Relaxed structures: F-43m SiGe(110) on Pa-3 RuS2(100)

3 cells of SiGe(110) on 2 of RuS2(100), with [001] along [010]; the film is strained by +1.6% and −4.2% in the plane and +0.4% along its normal. The learned potential PET-MAD placed the film on the substrate, for up to three pairs of terminations. DFT then relaxed up to 6 Å on each side of the interface, with the rest of the substrate held and the rest of the film rigid, and the same atoms of each slab alone.

The interface (Ge36H6Ru32S64Si36), relaxed in r2SCAN+rVV10:
174
Lattice="5.6178 0 0 0 11.2356 0 0 0 60.48" pbc="T T F"
S 4.988 0.564 7.532
S 3.441 3.375 7.536
S 4.988 6.182 7.532
S 3.441 8.993 7.536
Ru 5.586 2.696 8.233
Ru 2.845 5.503 8.235
Ru 5.586 8.313 8.233
Ru 2.845 11.121 8.235
S 2.179 2.099 8.738
S 0.631 4.908 8.74
S 2.179 7.717 8.738
S 0.631 10.526 8.74
S 4.995 2.156 10.303
S 3.435 4.965 10.307
S 4.995 7.774 10.303
S 3.435 10.583 10.307
Ru 2.824 2.804 10.947
Ru 5.607 5.613 10.946
Ru 2.824 8.422 10.947
Ru 5.607 11.231 10.946
S 2.17 0.631 11.588
S 0.641 3.44 11.586
S 2.17 6.249 11.588
S 0.641 9.058 11.586
S 4.989 0.629 13.13
S 3.438 3.438 13.13
S 4.989 6.247 13.13
S 3.438 9.055 13.13
Ru 2.809 0 13.759
Ru 0 2.809 13.759
Ru 2.809 5.618 13.759
Ru 0 8.427 13.759
S 2.18 2.18 14.387
S 0.629 4.989 14.387
S 2.18 7.798 14.387
S 0.629 10.607 14.387
S 4.989 2.18 15.939
S 3.438 4.989 15.939
S 4.989 7.798 15.939
S 3.438 10.607 15.939
Ru 0 0 16.567
Ru 2.809 2.809 16.567
Ru 0 5.618 16.567
Ru 2.809 8.427 16.567
S 2.18 0.629 17.196
S 0.629 3.438 17.196
S 2.18 6.247 17.196
S 0.629 9.055 17.196
S 4.989 0.629 18.748
S 3.438 3.438 18.748
S 4.989 6.247 18.748
S 3.438 9.055 18.748
Ru 2.809 0 19.376
Ru 0 2.809 19.376
Ru 2.809 5.618 19.376
Ru 0 8.427 19.376
S 2.18 2.18 20.005
S 0.629 4.989 20.005
S 2.18 7.798 20.005
S 0.629 10.607 20.005
S 4.989 2.18 21.557
S 3.438 4.989 21.557
S 4.989 7.798 21.557
S 3.438 10.607 21.557
Ru 0 0 22.185
Ru 2.809 2.809 22.185
Ru 0 5.618 22.185
Ru 2.809 8.427 22.185
S 2.18 0.629 22.814
S 0.629 3.438 22.814
S 2.18 6.247 22.814
S 0.629 9.055 22.814
S 4.989 0.624 24.362
S 3.438 3.442 24.369
S 4.987 6.251 24.363
S 3.434 9.057 24.356
Ru 5.607 2.804 25.014
Ru 2.812 5.613 24.99
Ru 5.615 8.426 24.97
Ru 2.806 11.233 25.014
S 0.629 4.986 25.636
S 2.172 7.79 25.585
S 0.63 10.608 25.607
S 2.166 2.185 25.65
S 4.935 2.139 27.165
S 3.461 5.004 27.178
S 5.016 7.832 27.167
S 3.454 10.542 27.187
Ru 2.784 2.777 27.821
Ru 0.025 5.668 27.827
Ru 2.794 8.413 27.806
Ru 5.604 11.189 27.811
S 2.051 0.699 28.403
S 2.152 6.257 28.423
S 0.681 9.044 28.396
S 0.526 3.542 28.476
Si 3.52 8.78 30.04
Ge 4.403 3.271 30.129
Ge 4.953 6.855 30.123
Ge 4.812 10.788 30.139
Si 3.15 1.184 30.245
Si 3.217 5.338 30.314
Ge 2.011 8.803 31.976
Si 0.276 3.197 32.099
Si 0.482 10.632 32.104
Ge 1.754 1.361 32.152
Ge 1.773 5.033 32.161
Si 0.501 6.984 32.151
Ge 4.663 6.967 34.048
Si 3.218 8.827 34.038
Ge 4.679 10.676 34.039
Si 3.222 1.325 34.056
Ge 4.626 3.201 34.098
Si 3.225 5.073 34.067
Ge 1.852 1.33 36.016
Si 0.414 3.203 36.016
Ge 1.852 5.075 36.016
Si 0.414 6.948 36.016
Ge 1.852 8.821 36.016
Si 0.414 10.693 36.016
Si 3.223 1.33 37.979
Ge 4.661 3.203 37.978
Si 3.223 5.076 37.979
Ge 4.661 6.948 37.978
Si 3.223 8.821 37.979
Ge 4.661 10.693 37.978
Ge 1.852 1.33 39.941
Si 0.414 3.203 39.941
Ge 1.852 5.075 39.941
Si 0.414 6.948 39.941
Ge 1.852 8.821 39.941
Si 0.414 10.693 39.941
Si 3.223 1.33 41.904
Ge 4.661 3.203 41.904
Si 3.223 5.076 41.904
Ge 4.661 6.948 41.904
Si 3.223 8.821 41.904
Ge 4.661 10.693 41.904
Ge 1.852 1.33 43.867
Si 0.414 3.203 43.867
Ge 1.852 5.075 43.867
Si 0.414 6.948 43.867
Ge 1.852 8.821 43.867
Si 0.414 10.693 43.867
Si 3.223 1.33 45.829
Ge 4.661 3.203 45.829
Si 3.223 5.076 45.829
Ge 4.661 6.948 45.829
Si 3.223 8.821 45.829
Ge 4.661 10.693 45.829
Ge 1.854 1.331 47.789
Si 0.414 3.205 47.79
Ge 1.854 5.077 47.789
Si 0.414 6.95 47.79
Ge 1.854 8.822 47.789
Si 0.414 10.695 47.79
Ge 4.662 3.205 49.75
Ge 4.662 6.95 49.75
Ge 4.662 10.696 49.75
Si 3.225 1.333 49.751
Si 3.225 5.079 49.751
Si 3.225 8.824 49.751
Ge 1.831 1.337 51.675
Si 0.425 3.209 51.691
Ge 1.831 5.082 51.675
Si 0.425 6.954 51.691
Ge 1.831 8.827 51.675
Si 0.425 10.699 51.691
H 2.721 1.339 52.929
H 5.173 3.21 52.905
H 2.721 5.085 52.929
H 5.173 6.956 52.905
H 2.721 8.83 52.929
H 5.173 10.701 52.905

The strained slab of F-43m SiGe(110) alone (Ge36H6Si36), relaxed in r2SCAN+rVV10:
78
Lattice="5.6178 0 0 0 11.2356 0 0 0 38.4" pbc="T T F"
Ge 4.94 3.213 7.66
Ge 4.94 6.959 7.659
Ge 4.94 10.704 7.66
Si 3.736 1.341 8.467
Si 3.737 5.086 8.467
Si 3.736 8.831 8.466
Ge 1.879 1.339 9.93
Si 0.425 3.212 9.856
Ge 1.879 5.084 9.93
Si 0.425 6.957 9.855
Ge 1.879 8.83 9.93
Si 0.425 10.702 9.856
Si 3.276 1.34 11.899
Ge 4.727 3.212 11.872
Si 3.276 5.085 11.899
Ge 4.727 6.957 11.872
Si 3.276 8.83 11.899
Ge 4.726 10.703 11.872
Ge 1.899 1.339 13.856
Si 0.461 3.212 13.856
Ge 1.899 5.084 13.856
Si 0.461 6.957 13.856
Ge 1.899 8.829 13.856
Si 0.461 10.702 13.856
Si 3.27 1.339 15.819
Ge 4.708 3.212 15.819
Si 3.27 5.084 15.819
Ge 4.708 6.957 15.819
Si 3.27 8.83 15.819
Ge 4.708 10.702 15.819
Ge 1.899 1.339 17.781
Si 0.461 3.212 17.781
Ge 1.899 5.084 17.781
Si 0.461 6.957 17.781
Ge 1.899 8.829 17.781
Si 0.461 10.702 17.781
Si 3.27 1.339 19.744
Ge 4.708 3.212 19.744
Si 3.27 5.084 19.744
Ge 4.708 6.957 19.744
Si 3.27 8.83 19.744
Ge 4.708 10.702 19.744
Ge 1.899 1.339 21.707
Si 0.461 3.212 21.707
Ge 1.899 5.084 21.707
Si 0.461 6.957 21.707
Ge 1.899 8.829 21.707
Si 0.461 10.702 21.707
Si 3.27 1.339 23.669
Ge 4.708 3.212 23.669
Si 3.27 5.084 23.669
Ge 4.708 6.957 23.669
Si 3.27 8.83 23.669
Ge 4.708 10.702 23.669
Ge 1.9 1.34 25.629
Si 0.46 3.213 25.63
Ge 1.9 5.086 25.629
Si 0.46 6.959 25.63
Ge 1.9 8.831 25.629
Si 0.46 10.704 25.63
Si 3.272 1.342 27.591
Ge 4.709 3.214 27.59
Si 3.272 5.088 27.591
Ge 4.709 6.959 27.59
Si 3.272 8.833 27.591
Ge 4.709 10.704 27.59
Ge 1.878 1.345 29.515
Si 0.471 3.218 29.531
Ge 1.878 5.091 29.515
Si 0.471 6.963 29.531
Ge 1.878 8.836 29.515
Si 0.471 10.708 29.531
H 5.22 3.219 30.745
H 5.22 6.965 30.745
H 5.22 10.71 30.745
H 2.767 1.348 30.769
H 2.767 5.094 30.769
H 2.767 8.839 30.769
